Relaxed structures: P-3m1 PtSe2(0001) on P63/mmc Ru(10-11)

9 cells of PtSe2(0001) on 8 of Ru(10-11), with [2-1-10] along [1-210]; the film is strained by +0.4% and −3.5% in the plane and +2.7% along its normal. The learned potential PET-MAD placed the film on the substrate, for up to three pairs of terminations. DFT then relaxed up to 6 Å on each side of the interface, with the rest of the substrate held and the rest of the film rigid, and the same atoms of each slab alone.

The interface (27 Pt, 96 Ru and 54 Se atoms), relaxed in r2SCAN+rVV10:
177
Lattice="10.7966 0 0 -5.3983 9.7305 0 0 0 40.32" pbc="T T F"
Ru -0.001 4.692 7.232
Ru 2.698 4.692 7.232
Ru 5.397 4.692 7.232
Ru 8.096 4.692 7.232
Ru -4.05 9.557 7.232
Ru -1.351 9.557 7.232
Ru 1.348 9.557 7.232
Ru 4.048 9.557 7.232
Ru -1.35 2.472 7.516
Ru 1.349 2.472 7.516
Ru 4.049 2.472 7.516
Ru 6.748 2.472 7.516
Ru -2.699 7.337 7.516
Ru 0 7.337 7.516
Ru 2.699 7.337 7.516
Ru 5.398 7.337 7.516
Ru -0.002 0.918 9.188
Ru 2.697 0.918 9.188
Ru 5.396 0.918 9.188
Ru 8.095 0.918 9.188
Ru -1.352 5.783 9.188
Ru 1.348 5.783 9.188
Ru 4.047 5.783 9.188
Ru 6.746 5.783 9.188
Ru 0 3.544 9.492
Ru 2.699 3.544 9.492
Ru 5.398 3.544 9.492
Ru 8.097 3.544 9.492
Ru -4.049 8.409 9.492
Ru -1.35 8.409 9.492
Ru 1.349 8.409 9.492
Ru 4.048 8.409 9.492
Ru 1.349 2.057 11.242
Ru 4.048 2.057 11.242
Ru 6.747 2.057 11.242
Ru 9.446 2.057 11.242
Ru -2.7 6.922 11.242
Ru -0.001 6.922 11.242
Ru 2.698 6.922 11.242
Ru 5.398 6.922 11.242
Ru -1.35 4.677 11.578
Ru 1.349 4.677 11.578
Ru 4.048 4.677 11.578
Ru 6.747 4.677 11.578
Ru -2.7 9.542 11.578
Ru -0.001 9.542 11.578
Ru 2.699 9.542 11.578
Ru 5.398 9.542 11.578
Ru -0.002 3.188 13.285
Ru 2.693 3.188 13.272
Ru 5.397 3.185 13.266
Ru 8.1 3.189 13.274
Ru -4.056 8.048 13.27
Ru -1.354 8.049 13.266
Ru 4.051 8.046 13.273
Ru 1.35 8.05 13.267
Ru 1.345 0.946 13.612
Ru 9.452 0.946 13.613
Ru 4.048 0.954 13.602
Ru 6.753 0.953 13.603
Ru -2.695 5.811 13.616
Ru 0.003 5.807 13.603
Ru 2.698 5.81 13.616
Ru 5.4 5.809 13.611
Ru 4.044 4.343 15.315
Ru 6.748 4.342 15.323
Ru -2.692 9.221 15.31
Ru -0.001 9.238 15.309
Ru 2.687 9.219 15.308
Ru -1.347 4.327 15.368
Ru 1.344 4.33 15.37
Ru 5.394 9.213 15.355
Ru 0.003 2.096 15.683
Ru 2.707 2.097 15.684
Ru 5.4 2.096 15.688
Ru 8.092 2.096 15.684
Ru -1.343 6.951 15.676
Ru 1.346 6.95 15.674
Ru 4.051 6.958 15.691
Ru 6.749 6.957 15.689
Ru 1.35 0.526 17.309
Ru 9.45 0.533 17.313
Ru 4.044 0.561 17.334
Ru 6.751 0.563 17.337
Ru -2.687 5.422 17.314
Ru 0.002 5.432 17.349
Ru 2.689 5.426 17.316
Ru 5.399 5.415 17.316
Ru 4.07 3.197 17.637
Ru -2.677 8.044 17.597
Ru 2.684 8.045 17.594
Ru 0.005 8.066 17.594
Ru -1.365 3.164 17.712
Ru 1.377 3.165 17.71
Ru 6.73 3.197 17.652
Ru 5.403 7.993 17.754
Se 0.016 1.534 19.255
Se 3.661 1.466 19.621
Se 7.19 1.459 19.614
Se -1.768 4.878 19.565
Se 1.825 4.872 19.573
Se 5.445 4.699 19.656
Se -3.585 7.915 19.83
Se 3.667 7.901 19.804
Se 0.028 8.048 19.955
Pt 1.824 2.606 20.903
Pt 9.026 2.607 20.902
Pt 5.431 2.52 21.082
Pt 3.641 5.78 21.137
Pt 7.228 5.789 21.15
Pt 0.031 5.876 21.086
Pt 5.428 9.109 21.134
Pt -1.799 9.103 21.228
Pt 1.865 9.102 21.212
Se 0.026 3.674 22.236
Se 1.762 0.577 22.356
Se 9.09 0.573 22.352
Se 3.595 3.632 22.375
Se 7.263 3.633 22.377
Se 5.438 0.502 22.478
Se 5.429 6.84 22.511
Se -1.767 6.889 22.509
Se 1.842 6.888 22.493
Se 0.029 1.607 25.041
Se 3.627 1.607 25.041
Se 7.226 1.607 25.041
Se -1.771 4.851 25.041
Se 1.828 4.851 25.041
Se 5.427 4.851 25.041
Se -3.57 8.094 25.041
Se 0.029 8.094 25.041
Se 3.627 8.094 25.041
Pt 1.828 2.714 26.379
Pt 5.427 2.714 26.379
Pt 9.026 2.714 26.379
Pt 0.028 5.957 26.379
Pt 3.627 5.957 26.379
Pt 7.226 5.957 26.379
Pt -1.771 9.201 26.379
Pt 1.828 9.201 26.379
Pt 5.427 9.201 26.379
Se 1.828 0.577 27.718
Se 5.427 0.577 27.718
Se 9.025 0.577 27.718
Se 0.028 3.82 27.718
Se 3.627 3.82 27.718
Se 7.226 3.82 27.718
Se -1.771 7.064 27.718
Se 1.828 7.064 27.718
Se 5.427 7.064 27.718
Se 0.031 1.736 30.464
Se 3.63 1.736 30.464
Se 7.229 1.736 30.464
Se -1.768 4.979 30.464
Se 1.831 4.979 30.464
Se 5.43 4.979 30.464
Se -3.568 8.223 30.464
Se 0.031 8.223 30.464
Se 3.63 8.223 30.464
Pt 1.832 2.847 31.785
Pt 5.431 2.847 31.785
Pt 9.03 2.847 31.785
Pt 0.033 6.091 31.785
Pt 3.632 6.091 31.785
Pt 7.231 6.091 31.785
Pt -1.767 9.334 31.785
Pt 1.832 9.334 31.785
Pt 5.431 9.334 31.785
Se 1.832 0.713 33.13
Se 5.431 0.713 33.13
Se 9.029 0.713 33.13
Se 0.032 3.957 33.13
Se 3.631 3.957 33.13
Se 7.23 3.957 33.13
Se -1.767 7.2 33.13
Se 1.832 7.2 33.13
Se 5.43 7.2 33.13

The strained slab of P-3m1 PtSe2(0001) alone (27 Pt and 54 Se atoms), relaxed in r2SCAN+rVV10:
81
Lattice="10.7966 0 0 -5.3983 9.7305 0 0 0 26.88" pbc="T T F"
Se 0.035 1.457 6.691
Se 3.634 1.457 6.691
Se 7.233 1.456 6.691
Se -1.764 4.701 6.691
Se 1.835 4.7 6.691
Se 5.434 4.701 6.691
Se -3.564 7.943 6.692
Se 0.035 7.944 6.691
Se 3.635 7.944 6.691
Pt 1.835 2.566 8.035
Pt 5.433 2.566 8.035
Pt 9.032 2.566 8.035
Pt 0.036 5.81 8.034
Pt 3.634 5.81 8.035
Pt 7.233 5.81 8.036
Pt -1.764 9.053 8.035
Pt 1.836 9.053 8.035
Pt 5.434 9.053 8.036
Se 1.835 0.434 9.358
Se 5.434 0.434 9.357
Se 9.033 0.434 9.357
Se 0.035 3.677 9.356
Se 3.634 3.678 9.357
Se 7.233 3.677 9.358
Se -1.764 6.921 9.358
Se 1.835 6.921 9.356
Se 5.433 6.921 9.357
Se 0.034 1.605 12.099
Se 3.633 1.605 12.099
Se 7.232 1.605 12.099
Se -1.765 4.848 12.099
Se 1.834 4.848 12.099
Se 5.433 4.848 12.099
Se -3.564 8.091 12.099
Se 0.034 8.091 12.099
Se 3.633 8.091 12.099
Pt 1.834 2.711 13.438
Pt 5.433 2.711 13.438
Pt 9.031 2.711 13.438
Pt 0.034 5.954 13.438
Pt 3.633 5.954 13.438
Pt 7.232 5.954 13.438
Pt -1.765 9.198 13.438
Pt 1.834 9.198 13.438
Pt 5.433 9.198 13.438
Se 1.833 0.574 14.777
Se 5.432 0.574 14.777
Se 9.031 0.574 14.777
Se 0.034 3.817 14.777
Se 3.633 3.817 14.777
Se 7.232 3.817 14.777
Se -1.765 7.061 14.777
Se 1.833 7.061 14.777
Se 5.432 7.061 14.777
Se 0.037 1.733 17.523
Se 3.636 1.733 17.523
Se 7.235 1.733 17.523
Se -1.762 4.976 17.523
Se 1.837 4.976 17.523
Se 5.436 4.976 17.523
Se -3.562 8.22 17.523
Se 0.037 8.22 17.523
Se 3.636 8.22 17.523
Pt 1.838 2.844 18.844
Pt 5.437 2.844 18.844
Pt 9.036 2.844 18.844
Pt 0.039 6.088 18.844
Pt 3.637 6.088 18.844
Pt 7.236 6.088 18.844
Pt -1.761 9.332 18.844
Pt 1.838 9.332 18.844
Pt 5.437 9.332 18.844
Se 1.837 0.71 20.189
Se 5.436 0.71 20.189
Se 9.035 0.71 20.189
Se 0.038 3.954 20.189
Se 3.637 3.954 20.189
Se 7.236 3.954 20.189
Se -1.761 7.197 20.189
Se 1.837 7.197 20.189
Se 5.436 7.197 20.189
